Relaxed crystal structures

TlLa2CuO6 (P21/c), relaxed in r2SCAN:
{"group": "P2_1/c", "cell": {"a": 5.654, "b": 5.878, "c": 9.837, "beta": 124.55}, "sites": [["La", "4e", 0.265, 0.0565, 0.7497], ["Tl", "2a", 0, 0, 0], ["Cu", "2d", 0.5, 0, 0.5], ["O", "4e", 0.1622, 0.0381, 0.2665], ["O", "4e", 0.2648, 0.6868, 0.0515], ["O", "4e", 0.3753, 0.2152, 0.0589]]}

La2FeGaO6 (Amm2), relaxed in r2SCAN:
{"group": "Amm2", "cell": {"a": 11.283, "b": 3.86, "c": 6.551}, "sites": [["La", "4c", 0.251, 0, 0], ["Fe", "2a", 0, 0, 0.312], ["Ga", "2b", 0.5, 0, 0.6805], ["O", "2a", 0, 0, 0.0085], ["O", "2b", 0.5, 0, 0.9961], ["O", "4c", 0.1636, 0, 0.336], ["O", "4c", 0.3391, 0, 0.6639]]}
